Relaxed structures: I4/mmm Nd2O2Te(101) on Ia-3 Gd2O3(110)

6 cells of Nd2O2Te(101) on 2 of Gd2O3(110), with [13-1] along [1-1-1]; the film is strained by +3.9% and −4.4% in the plane and +0.1% along its normal. The learned potential PET-MAD placed the film on the substrate, for up to three pairs of terminations. DFT then relaxed up to 6 Å on each side of the interface, with the rest of the substrate held and the rest of the film rigid, and the same atoms of each slab alone.

The interface (80 Gd, 60 Nd, 180 O and 30 Te atoms), relaxed in r2SCAN+rVV10:
350
Lattice="9.281 0 0 3.0936 17.5004 0 0 0 50.4" pbc="T T F"
O 5.227 0.868 6.637
O 2.133 9.618 6.637
Gd 1.771 5.185 6.709
O 5.501 8.121 6.677
Gd 7.958 13.935 6.709
O 11.689 16.871 6.677
O 3.972 5.198 6.755
O 10.16 13.948 6.755
Gd 4.447 2.975 6.904
O 8.865 5.6 6.867
Gd 7.497 7.336 6.908
Gd 10.635 11.725 6.904
O 5.771 14.35 6.867
Gd 4.403 16.086 6.908
O 2.098 3.131 6.981
O 6.569 3.303 7.043
O 8.285 11.882 6.981
O 3.475 12.053 7.043
Gd 7.387 1.198 7.059
Gd 4.294 9.949 7.059
O 8.517 8.646 8.236
O 5.423 17.396 8.236
Gd 4.451 6.703 8.256
Gd 10.639 15.453 8.256
O 2.084 6.516 8.378
O 8.271 15.266 8.378
O 8.79 2.303 8.529
Gd 7.774 4.33 8.493
O 5.696 11.053 8.529
Gd 4.681 13.081 8.493
Gd 10.799 8.736 8.557
Gd 7.705 17.487 8.557
O 6.686 6.398 8.664
O 3.593 15.149 8.664
Gd 1.705 2.024 8.837
Gd 7.893 10.774 8.837
O 6.862 0.111 8.902
O 4.056 2.179 8.904
O 3.769 8.861 8.902
O 10.243 10.929 8.904
O 6.68 3.291 10.3
O 4.108 5.671 10.278
Gd 7.948 7.495 10.259
O 3.587 12.041 10.3
O 10.296 14.421 10.278
Gd 4.854 16.245 10.259
O 8.806 5.331 10.389
O 5.712 14.081 10.389
Gd 7.919 1.392 10.466
O 2.074 3.515 10.537
Gd 1.743 5.739 10.475
Gd 4.826 10.142 10.466
O 8.261 12.266 10.537
Gd 7.931 14.49 10.475
O 0.865 0.794 10.638
O 10.114 7.917 10.622
O 7.052 9.545 10.638
O 7.021 16.668 10.622
Gd 4.456 3.442 10.696
Gd 10.643 12.193 10.696
O 3.95 8.743 11.986
O 10.137 17.493 11.986
Gd 7.54 4.512 12.068
O 6.926 6.802 12.08
Gd 4.447 13.262 12.068
O 3.833 15.552 12.08
O 3.833 1.873 12.211
O 10.02 10.623 12.211
Gd 1.547 2.188 12.305
Gd 4.641 6.563 12.305
Gd 7.734 10.938 12.305
Gd 10.828 15.313 12.305
O 8.542 2.502 12.4
O 5.448 11.252 12.4
O 2.355 6.324 12.53
Gd 1.741 8.613 12.543
O 8.542 15.074 12.53
Gd 7.928 17.363 12.543
O 5.331 4.383 12.625
O 11.519 13.133 12.625
Gd 7.928 0.957 13.962
O 2.238 3.554 14.034
O 8.425 5.189 14.047
Gd 4.835 9.707 13.962
O 8.425 12.304 14.034
O 5.331 13.939 14.047
O 1.01 0.875 14.128
O 7.197 9.626 14.128
Gd 4.447 3.007 14.2
Gd 7.54 7.382 14.2
Gd 10.634 11.757 14.2
Gd 4.447 16.132 14.2
O 9.77 7.807 14.272
O 6.676 16.557 14.272
O 5.699 1.107 14.366
Gd 1.353 5.606 14.437
O 5.177 7.485 14.353
O 2.605 9.857 14.366
Gd 7.54 14.356 14.437
O 11.364 16.235 14.353
O 5.448 4.3 15.775
O 2.355 13.05 15.775
O 8.271 2.14 15.869
Gd 1.353 2.325 15.857
O 5.177 10.891 15.869
Gd 7.54 11.075 15.857
O 2.605 6.7 16
O 8.792 15.45 16
Gd 4.641 0 16.094
Gd 7.734 4.375 16.094
Gd 1.547 8.75 16.094
Gd 4.641 13.125 16.094
O 3.582 2.05 16.189
O 9.77 10.8 16.189
Gd 4.835 6.426 16.332
O 7.197 6.61 16.319
Gd 11.022 15.176 16.332
O 4.104 15.36 16.319
O 10.02 4.45 16.414
O 6.926 13.201 16.414
O 1.01 1.265 17.836
Gd 4.835 3.144 17.751
O 9.77 7.643 17.823
O 7.197 10.015 17.836
Gd 11.022 11.894 17.751
O 6.676 16.393 17.823
O 5.699 0.943 17.917
O 2.605 9.694 17.917
Gd 7.928 1.368 17.989
Gd 1.741 5.743 17.989
Gd 4.835 10.118 17.989
Gd 7.928 14.493 17.989
O 7.043 3.562 18.142
O 5.177 7.875 18.06
O 3.95 12.312 18.142
O 11.364 16.625 18.06
O 3.95 5.196 18.155
Gd 7.54 7.794 18.226
O 10.137 13.946 18.155
Gd 4.447 16.544 18.226
O 0.868 4.332 19.511
Gd 4.45 0.127 19.622
O 3.839 2.397 19.642
O 9.982 11.197 19.646
O 7.021 13.147 19.616
Gd 10.606 8.898 19.658
O 6.907 6.248 19.772
O 3.848 15.011 19.849
Gd 1.567 2.183 19.878
Gd 4.641 6.595 19.869
O 2.357 6.899 19.926
Gd 7.706 10.92 19.911
Gd 10.826 15.291 19.897
Gd 7.958 4.274 20.048
O 8.546 15.617 19.991
O 8.576 1.937 20.079
O 5.408 10.704 20.131
O 8.386 8.751 20.202
Gd 4.822 12.965 20.176
O 5.342 17.494 20.253
Gd 1.766 5.356 21.473
O 5.388 0.78 21.567
O 4.098 5.211 21.606
O 2.174 9.599 21.637
Gd 7.94 14.083 21.592
Gd 4.515 3.026 21.732
O 5.271 7.911 21.654
O 11.526 16.637 21.659
O 6.788 3.391 21.812
O 8.817 5.533 21.819
Gd 10.615 11.763 21.78
O 10.27 14.054 21.768
Gd 4.451 16.128 21.836
O 2.098 3.107 21.939
Gd 7.477 7.379 21.855
Gd 7.606 1.217 21.972
O 8.245 11.878 21.962
O 3.558 12.242 21.963
Gd 4.405 9.995 22.105
O 5.703 14.229 22.074
O 2.052 6.559 23.251
O 8.443 8.757 23.275
Gd 4.306 6.627 23.378
Gd 7.908 4.325 23.458
O 5.702 11.188 23.522
Gd 10.672 15.529 23.473
O 2.306 0.002 23.55
Gd 4.681 0.049 23.567
O 8.907 2.247 23.629
Gd 10.671 8.637 23.649
O 8.304 15.214 23.614
O 4.136 2.176 23.71
O 6.556 6.113 23.659
O 6.876 0.123 23.844
O 10.202 11 23.805
Gd 4.699 13.168 23.769
O 3.554 15.164 23.77
Gd 1.955 2.174 23.918
O 3.723 8.744 23.852
Gd 7.827 10.752 23.877
O 6.859 3.677 25.305
Nd 7.606 1.548 25.525
Nd 4.649 16.413 25.521
O 5.598 14.309 25.642
Nd 7.848 14.218 25.75
O 4.29 6.415 25.771
O 8.253 11.955 25.813
O 1.643 9.116 25.93
Nd 6.469 5.76 25.992
Nd 10.563 11.403 25.962
Nd 3.957 8.684 26.058
O 12.053 17.38 26.071
Te 10.938 14.362 26.905
Te 8.147 17.241 26.912
Te 2.538 2.553 27.076
Te 9.477 5.568 27.065
Te 6.97 8.657 27.106
Te 4.267 11.531 27.169
O 7.925 1.907 27.917
O 4.629 16.455 27.929
O 5.644 4.913 27.981
O 3.123 7.882 28.039
O 9.803 10.807 28.023
O 7.281 13.768 27.966
Nd 3.478 5.657 28.131
Nd 10.226 8.544 28.213
Nd 7.666 11.522 28.259
Nd 11.725 17.222 28.33
Nd 5.102 14.311 28.367
Nd 5.873 2.715 28.493
Nd 9.445 3.114 29.431
Nd 2.791 0.218 29.497
Nd 6.988 6.094 29.603
Nd 4.427 8.998 29.634
Nd 11.125 11.916 29.617
Nd 8.554 14.863 29.592
O 0.624 0.89 29.883
O 7.304 3.817 29.929
O 4.789 6.73 29.908
O 2.22 9.671 29.933
O 8.927 12.612 29.928
O 6.357 15.486 29.938
Te 6.233 0.4 30.886
Te 3.655 3.317 30.886
Te 10.358 6.234 30.886
Te 7.779 9.15 30.886
Te 5.201 12.067 30.886
Te 11.904 14.984 30.886
O 9.199 2.822 31.844
O 6.621 5.739 31.844
O 4.043 8.656 31.844
O 10.746 11.572 31.844
O 8.168 14.489 31.844
O 5.59 17.406 31.844
Nd 0.261 0.612 32.214
Nd 6.964 3.529 32.214
Nd 4.386 6.446 32.214
Nd 1.808 9.362 32.214
Nd 8.511 12.279 32.214
Nd 5.933 15.196 32.214
Nd 3.894 0.981 33.423
Nd 1.316 3.898 33.423
Nd 8.019 6.815 33.423
Nd 5.441 9.731 33.423
Nd 2.863 12.648 33.423
Nd 9.566 15.565 33.423
O 1.663 1.683 33.793
O 8.366 4.6 33.793
O 5.787 7.517 33.793
O 3.209 10.434 33.793
O 9.912 13.35 33.793
O 7.334 16.267 33.793
Te 7.207 1.188 34.751
Te 4.629 4.105 34.751
Te 2.051 7.021 34.751
Te 8.754 9.938 34.751
Te 6.176 12.855 34.751
Te 3.598 15.772 34.751
O 3.471 0.693 35.708
O 0.893 3.61 35.708
O 7.596 6.527 35.708
O 5.017 9.443 35.708
O 2.439 12.36 35.708
O 9.142 15.277 35.708
Nd 1.236 1.4 36.078
Nd 7.939 4.316 36.078
Nd 5.361 7.233 36.078
Nd 2.783 10.15 36.078
Nd 9.486 13.067 36.078
Nd 6.908 15.983 36.078
Nd 4.869 1.769 37.287
Nd 2.291 4.686 37.287
Nd 8.994 7.602 37.287
Nd 6.416 10.519 37.287
Nd 3.838 13.436 37.287
Nd 10.541 16.352 37.287
O 2.637 2.471 37.657
O 9.34 5.388 37.657
O 6.762 8.305 37.657
O 4.184 11.221 37.657
O 10.887 14.138 37.657
O 8.309 17.055 37.657
Te 8.182 1.976 38.615
Te 5.604 4.892 38.615
Te 3.026 7.809 38.615
Te 9.729 10.726 38.615
Te 7.151 13.643 38.615
Te 4.573 16.559 38.615
O 4.465 1.462 39.628
O 1.887 4.378 39.628
O 8.59 7.295 39.628
O 6.012 10.212 39.628
O 3.434 13.129 39.628
O 10.136 16.045 39.628
Nd 2.224 2.096 39.958
Nd 8.927 5.013 39.958
Nd 6.349 7.93 39.958
Nd 3.771 10.847 39.958
Nd 10.473 13.763 39.958
Nd 7.895 16.68 39.958
Nd 5.787 2.603 41.305
Nd 3.209 5.52 41.305
Nd 9.912 8.437 41.305
Nd 7.334 11.354 41.305
Nd 4.756 14.27 41.305
Nd 11.459 17.187 41.305
O 6.141 0.33 41.604
O 3.563 3.247 41.604
O 10.266 6.164 41.604
O 7.688 9.081 41.604
O 5.11 11.997 41.604
O 11.813 14.914 41.604
Te 9.1 2.681 42.594
Te 6.521 5.598 42.594
Te 3.943 8.515 42.594
Te 10.646 11.431 42.594
Te 8.068 14.348 42.594
Te 5.49 17.265 42.594
O 5.118 2.036 43.617
O 2.54 4.953 43.617
O 9.243 7.87 43.617
O 6.665 10.787 43.617
O 4.087 13.703 43.617
O 10.79 16.62 43.617
Nd 3.007 2.775 43.729
Nd 9.71 5.692 43.729
Nd 7.132 8.608 43.729
Nd 4.554 11.525 43.729
Nd 11.257 14.442 43.729
Nd 8.678 17.358 43.729

The strained slab of I4/mmm Nd2O2Te(101) alone (60 Nd, 60 O and 30 Te atoms), relaxed in r2SCAN+rVV10:
150
Lattice="9.281 0 0 3.0936 17.5004 0 0 0 32" pbc="T T F"
O 9.264 0.358 7.206
Nd 8.806 2.551 7.182
O 6.686 3.274 7.206
Nd 6.228 5.467 7.182
O 4.108 6.191 7.206
Nd 3.65 8.384 7.182
O 10.811 9.108 7.206
Nd 10.353 11.301 7.182
O 8.233 12.024 7.206
Nd 7.775 14.218 7.182
O 5.655 14.941 7.206
Nd 5.197 17.134 7.182
Te 2.655 2.612 8.297
Te 9.358 5.529 8.297
Te 6.78 8.445 8.297
Te 4.202 11.362 8.297
Te 10.905 14.279 8.297
Te 8.327 17.196 8.297
O 8.215 2.04 9.237
O 5.637 4.956 9.237
O 3.059 7.873 9.237
O 9.762 10.79 9.237
O 7.184 13.707 9.237
O 4.606 16.623 9.237
Nd 6.028 2.711 9.474
Nd 3.45 5.628 9.474
Nd 10.153 8.544 9.474
Nd 7.575 11.461 9.474
Nd 4.997 14.378 9.474
Nd 11.7 17.295 9.474
Nd 2.828 0.263 10.848
Nd 9.531 3.179 10.848
Nd 6.953 6.096 10.848
Nd 4.375 9.013 10.848
Nd 11.078 11.93 10.848
Nd 8.5 14.846 10.848
O 0.609 0.903 11.161
O 7.312 3.82 11.161
O 4.734 6.736 11.161
O 2.156 9.653 11.161
O 8.859 12.57 11.161
O 6.281 15.486 11.161
Te 6.189 0.403 12.134
Te 3.611 3.32 12.134
Te 10.314 6.237 12.134
Te 7.736 9.153 12.134
Te 5.158 12.07 12.134
Te 11.861 14.987 12.134
O 9.155 2.825 13.091
O 6.577 5.742 13.091
O 3.999 8.658 13.091
O 10.702 11.575 13.091
O 8.124 14.492 13.091
O 5.546 17.409 13.091
Nd 0.218 0.615 13.461
Nd 6.921 3.532 13.461
Nd 4.343 6.448 13.461
Nd 1.764 9.365 13.461
Nd 8.467 12.282 13.461
Nd 5.889 15.198 13.461
Nd 3.851 0.984 14.671
Nd 1.273 3.901 14.671
Nd 7.976 6.817 14.671
Nd 5.397 9.734 14.671
Nd 2.82 12.651 14.671
Nd 9.522 15.568 14.671
O 1.619 1.686 15.041
O 8.322 4.603 15.041
O 5.744 7.52 15.041
O 3.166 10.436 15.041
O 9.869 13.353 15.041
O 7.291 16.27 15.041
Te 7.164 1.191 15.998
Te 4.586 4.107 15.998
Te 2.008 7.024 15.998
Te 8.71 9.941 15.998
Te 6.132 12.858 15.998
Te 3.554 15.774 15.998
O 3.427 0.696 16.956
O 0.849 3.613 16.956
O 7.552 6.529 16.956
O 4.974 9.446 16.956
O 2.396 12.363 16.956
O 9.099 15.28 16.956
Nd 1.192 1.403 17.326
Nd 7.895 4.319 17.326
Nd 5.317 7.236 17.326
Nd 2.739 10.153 17.326
Nd 9.442 13.069 17.326
Nd 6.864 15.986 17.326
Nd 4.825 1.772 18.535
Nd 2.247 4.688 18.535
Nd 8.95 7.605 18.535
Nd 6.372 10.522 18.535
Nd 3.794 13.439 18.535
Nd 10.497 16.355 18.535
O 2.594 2.474 18.905
O 9.297 5.391 18.905
O 6.719 8.307 18.905
O 4.141 11.224 18.905
O 10.843 14.141 18.905
O 8.265 17.058 18.905
Te 8.138 1.978 19.863
Te 5.56 4.895 19.863
Te 2.982 7.812 19.863
Te 9.685 10.729 19.863
Te 7.107 13.645 19.863
Te 4.529 16.562 19.863
O 4.421 1.465 20.875
O 1.843 4.381 20.875
O 8.546 7.298 20.875
O 5.968 10.215 20.875
O 3.39 13.131 20.875
O 10.093 16.048 20.875
Nd 2.18 2.099 21.205
Nd 8.883 5.016 21.205
Nd 6.305 7.933 21.205
Nd 3.727 10.849 21.205
Nd 10.43 13.766 21.205
Nd 7.852 16.683 21.205
Nd 5.743 2.606 22.552
Nd 3.165 5.523 22.552
Nd 9.868 8.44 22.552
Nd 7.29 11.357 22.552
Nd 4.712 14.273 22.552
Nd 11.415 17.19 22.552
O 6.098 0.333 22.851
O 3.52 3.25 22.851
O 10.223 6.167 22.851
O 7.645 9.083 22.851
O 5.067 12 22.851
O 11.769 14.917 22.851
Te 9.056 2.684 23.841
Te 6.478 5.601 23.841
Te 3.9 8.518 23.841
Te 10.603 11.434 23.841
Te 8.025 14.351 23.841
Te 5.447 17.268 23.841
O 5.075 2.039 24.864
O 2.497 4.956 24.864
O 9.2 7.873 24.864
O 6.622 10.789 24.864
O 4.044 13.706 24.864
O 10.746 16.623 24.864
Nd 2.963 2.778 24.977
Nd 9.666 5.694 24.977
Nd 7.088 8.611 24.977
Nd 4.51 11.528 24.977
Nd 11.213 14.445 24.977
Nd 8.635 17.361 24.977

The interface (80 Gd, 60 Nd, 180 O and 30 Te atoms), relaxed in r2SCAN+rVV10:
350
Lattice="9.281 0 0 3.0936 17.5004 0 0 0 50.4" pbc="T T F"
O 0.875 4.303 6.599
O 7.063 13.053 6.599
O 3.855 2.333 6.664
O 10.042 11.083 6.664
Gd 4.344 0.209 6.798
O 6.716 5.975 6.83
Gd 10.531 8.959 6.798
O 3.622 14.725 6.83
O 2.48 7.079 6.878
O 8.668 15.829 6.878
Gd 1.564 2.264 6.973
Gd 4.66 6.597 6.988
Gd 7.751 11.014 6.973
Gd 10.847 15.347 6.988
Gd 8.044 4.229 7.134
Gd 4.95 12.979 7.134
O 2.286 0.023 7.199
O 8.636 2.017 7.17
O 8.473 8.773 7.199
O 5.543 10.767 7.17
Gd 1.751 5.41 8.292
Gd 7.938 14.16 8.292
O 5.312 7.934 8.506
O 11.499 16.684 8.506
O 5.322 0.85 8.581
O 4.087 5.288 8.569
Gd 7.532 7.345 8.582
O 2.228 9.601 8.581
O 10.274 14.038 8.569
Gd 4.438 16.096 8.582
Gd 4.469 3.035 8.673
Gd 10.656 11.785 8.673
O 6.683 3.417 8.804
O 8.815 5.474 8.817
O 3.59 12.168 8.804
O 5.721 14.224 8.817
Gd 7.563 1.28 8.904
O 2.132 3.162 8.873
Gd 4.469 10.03 8.904
O 8.32 11.912 8.873
O 8.542 8.64 10.217
O 5.448 17.39 10.217
O 2.097 6.539 10.296
Gd 4.433 6.729 10.342
O 8.285 15.289 10.296
Gd 10.62 15.48 10.342
O 8.81 2.337 10.474
O 5.716 11.087 10.474
Gd 4.632 0 10.567
Gd 7.743 4.38 10.556
O 6.663 6.421 10.616
Gd 10.819 8.751 10.567
Gd 4.649 13.13 10.556
O 3.569 15.171 10.616
Gd 1.75 2.035 10.782
O 4.095 2.215 10.79
Gd 7.938 10.786 10.782
O 10.282 10.966 10.79
O 6.93 0.077 10.874
O 3.837 8.827 10.874
O 6.676 3.268 12.227
O 4.104 5.64 12.24
Gd 7.928 7.519 12.156
O 3.582 12.018 12.227
O 10.291 14.39 12.24
Gd 4.835 16.269 12.156
O 8.792 5.319 12.321
O 5.699 14.069 12.321
Gd 7.928 1.368 12.393
Gd 1.741 5.743 12.393
Gd 4.835 10.118 12.393
Gd 7.928 14.493 12.393
O 2.083 3.5 12.465
O 10.137 7.937 12.546
O 8.271 12.25 12.465
O 7.043 16.687 12.546
O 0.856 0.821 12.559
Gd 4.447 3.418 12.631
O 7.043 9.571 12.559
Gd 10.634 12.169 12.631
O 3.95 8.743 13.968
O 10.137 17.493 13.968
Gd 7.54 4.512 14.05
O 6.926 6.802 14.063
Gd 4.447 13.262 14.05
O 3.833 15.552 14.063
O 3.833 1.873 14.193
O 10.02 10.623 14.193
Gd 1.547 2.188 14.288
Gd 4.641 6.563 14.288
Gd 7.734 10.938 14.288
Gd 10.828 15.313 14.288
O 8.542 2.502 14.382
O 5.448 11.252 14.382
O 2.355 6.324 14.513
Gd 1.741 8.613 14.525
O 8.542 15.074 14.513
Gd 7.928 17.363 14.525
O 5.331 4.383 14.607
O 11.519 13.133 14.607
Gd 7.928 0.957 15.945
Gd 4.835 9.707 15.945
O 2.238 3.554 16.016
O 8.425 5.189 16.029
O 8.425 12.304 16.016
O 5.331 13.939 16.029
O 1.01 0.875 16.11
O 7.197 9.626 16.11
Gd 4.447 3.007 16.182
Gd 7.54 7.382 16.182
Gd 10.634 11.757 16.182
Gd 4.447 16.132 16.182
O 5.699 1.107 16.348
O 5.177 7.485 16.335
O 9.77 7.807 16.254
O 2.605 9.857 16.348
O 11.364 16.235 16.335
O 6.676 16.557 16.254
Gd 1.353 5.606 16.42
Gd 7.54 14.356 16.42
Gd 1.353 2.325 17.839
O 5.448 4.3 17.757
Gd 7.54 11.075 17.839
O 2.355 13.05 17.757
O 8.271 2.14 17.852
O 5.177 10.891 17.852
O 2.605 6.7 17.982
O 8.792 15.45 17.982
Gd 4.641 0 18.077
Gd 7.734 4.375 18.077
Gd 1.547 8.75 18.077
Gd 4.641 13.125 18.077
O 3.582 2.05 18.171
O 9.77 10.8 18.171
Gd 4.835 6.426 18.314
O 7.197 6.61 18.302
Gd 11.022 15.176 18.314
O 4.104 15.36 18.302
O 10.02 4.45 18.396
O 6.926 13.201 18.396
Gd 4.815 3.172 19.73
Gd 11.065 11.877 19.739
O 6.652 16.39 19.748
O 0.97 1.292 19.783
O 7.242 9.977 19.836
O 5.671 0.99 19.892
Gd 7.896 1.384 19.947
O 9.774 7.649 19.871
O 2.639 9.649 19.918
Gd 7.952 14.498 19.943
O 11.362 16.677 19.938
Gd 1.725 5.748 20.018
Gd 4.875 10.113 20.008
O 7.026 3.607 20.118
O 5.182 7.839 20.116
O 4.009 12.285 20.146
O 10.147 13.932 20.086
Gd 4.423 16.565 20.108
O 3.928 5.224 20.166
Gd 7.524 7.775 20.274
Gd 4.374 0.155 21.56
O 3.765 2.498 21.626
O 0.835 4.375 21.65
O 10.104 11.113 21.637
O 7.179 13.125 21.575
O 3.86 14.974 21.626
Gd 10.675 8.863 21.707
Gd 1.488 2.188 21.796
Gd 10.844 15.356 21.8
O 8.583 15.734 21.846
O 6.876 6.271 21.915
Gd 7.834 10.947 21.907
Gd 4.556 6.535 21.977
O 2.173 0.041 22.064
O 8.468 1.98 22.088
Gd 7.858 4.214 22.129
O 2.273 6.793 22.106
O 5.577 10.645 22.13
Gd 4.947 13.02 22.126
O 8.466 8.719 22.353
O 11.58 16.856 23.332
O 10.305 13.987 23.372
Gd 8.089 14.21 23.44
O 5.163 0.836 23.494
Gd 4.372 16.198 23.483
Gd 1.615 5.111 23.659
O 5.327 7.855 23.727
O 2.365 9.586 23.705
Gd 10.851 11.946 23.663
O 3.749 12.089 23.67
Gd 7.221 1.053 23.788
Gd 4.313 2.914 23.788
O 6.594 3.303 23.782
O 3.943 5.193 23.795
Gd 7.511 7.31 23.843
O 5.823 14.504 23.799
O 2.01 2.834 23.918
O 8.696 5.417 23.944
O 8.389 11.956 23.86
Gd 4.529 10.045 24.049
O 5.4 17.133 25.252
Nd 1.128 1.502 25.738
Nd 7.577 4.187 25.731
Nd 4.548 6.676 25.679
O 6.774 6.308 25.895
O 10.614 11.584 25.941
O 8.095 14.449 25.87
O 4.051 8.955 26.028
Nd 1.765 9.334 25.96
Nd 8.362 12.148 26.09
Nd 5.911 15.103 26.072
O 9.668 3.556 26.169
Te 7.125 0.968 26.875
Te 7.948 9.245 26.968
Te 4.121 3.473 27.067
Te 1.47 6.471 27.064
Te 5.387 12.201 27.214
Te 2.904 15.232 27.246
O 1.297 1.389 28.011
O 5.03 7.059 27.998
O 6.753 15.982 28.043
O 7.76 4.357 28.084
O 2.442 9.977 28.058
O 9.213 12.925 28.091
Nd 8.889 15.138 28.18
Nd 4.619 9.294 28.301
Nd 11.371 12.223 28.26
Nd 0.671 3.646 28.434
Nd 7.21 6.517 28.363
Nd 3.361 0.652 28.607
Nd 9.069 0.199 29.548
Nd 6.477 3.131 29.581
Nd 3.792 5.974 29.634
Nd 10.474 8.882 29.684
Nd 7.901 11.826 29.702
Nd 5.361 14.739 29.669
O 8.641 2.428 29.971
O 5.986 5.346 29.999
O 3.393 8.221 30.002
O 10.098 11.141 29.991
O 7.568 14.104 29.959
O 5.031 17.018 30.007
Te 5.596 0.015 30.954
Te 3.018 2.931 30.954
Te 9.721 5.848 30.954
Te 7.143 8.765 30.954
Te 4.565 11.681 30.954
Te 11.268 14.598 30.954
O 9.333 0.509 31.911
O 6.755 3.426 31.911
O 4.177 6.343 31.911
O 10.88 9.259 31.911
O 8.302 12.176 31.911
O 5.724 15.093 31.911
Nd 8.989 2.719 32.281
Nd 6.411 5.636 32.281
Nd 3.833 8.553 32.281
Nd 10.536 11.47 32.281
Nd 7.958 14.386 32.281
Nd 5.38 17.303 32.281
Nd 5.356 2.35 33.49
Nd 2.778 5.267 33.49
Nd 9.481 8.184 33.49
Nd 6.903 11.101 33.49
Nd 4.325 14.017 33.49
Nd 11.028 16.934 33.49
O 7.588 1.648 33.86
O 5.01 4.565 33.86
O 2.432 7.481 33.86
O 9.135 10.398 33.86
O 6.557 13.315 33.86
O 3.979 16.232 33.86
Te 2.043 2.143 34.818
Te 8.746 5.06 34.818
Te 6.168 7.977 34.818
Te 3.59 10.894 34.818
Te 10.293 13.81 34.818
Te 7.715 16.727 34.818
O 5.78 2.638 35.775
O 3.202 5.555 35.775
O 9.905 8.472 35.775
O 7.327 11.389 35.775
O 4.749 14.305 35.775
O 11.452 17.222 35.775
Nd 8.015 1.932 36.146
Nd 5.437 4.848 36.146
Nd 2.859 7.765 36.146
Nd 9.562 10.682 36.146
Nd 6.983 13.599 36.146
Nd 4.405 16.515 36.146
Nd 4.382 1.563 37.355
Nd 1.804 4.479 37.355
Nd 8.507 7.396 37.355
Nd 5.928 10.313 37.355
Nd 3.35 13.229 37.355
Nd 10.053 16.146 37.355
O 6.613 0.86 37.725
O 4.035 3.777 37.725
O 1.457 6.694 37.725
O 8.16 9.611 37.725
O 5.582 12.527 37.725
O 3.004 15.444 37.725
Te 1.069 1.356 38.682
Te 7.772 4.272 38.682
Te 5.194 7.189 38.682
Te 2.615 10.106 38.682
Te 9.319 13.023 38.682
Te 6.74 15.939 38.682
O 4.786 1.87 39.695
O 2.208 4.787 39.695
O 8.911 7.703 39.695
O 6.333 10.62 39.695
O 3.755 13.537 39.695
O 10.458 16.453 39.695
Nd 7.027 1.235 40.025
Nd 4.449 4.152 40.025
Nd 1.871 7.069 40.025
Nd 8.574 9.985 40.025
Nd 5.996 12.902 40.025
Nd 3.418 15.819 40.025
Nd 3.464 0.728 41.372
Nd 0.886 3.645 41.372
Nd 7.589 6.561 41.372
Nd 5.011 9.478 41.372
Nd 2.433 12.395 41.372
Nd 9.136 15.312 41.372
O 5.687 0.084 41.671
O 3.109 3.001 41.671
O 9.812 5.918 41.671
O 7.234 8.835 41.671
O 4.656 11.751 41.671
O 11.359 14.668 41.671
Te 0.151 0.65 42.661
Te 6.854 3.567 42.661
Te 4.276 6.484 42.661
Te 1.698 9.4 42.661
Te 8.401 12.317 42.661
Te 5.823 15.234 42.661
O 4.132 1.295 43.684
O 1.554 4.212 43.684
O 8.257 7.128 43.684
O 5.679 10.045 43.684
O 3.101 12.962 43.684
O 9.804 15.879 43.684
Nd 6.244 0.557 43.796
Nd 3.666 3.473 43.796
Nd 10.369 6.39 43.796
Nd 7.791 9.307 43.796
Nd 5.213 12.223 43.796
Nd 11.916 15.14 43.796
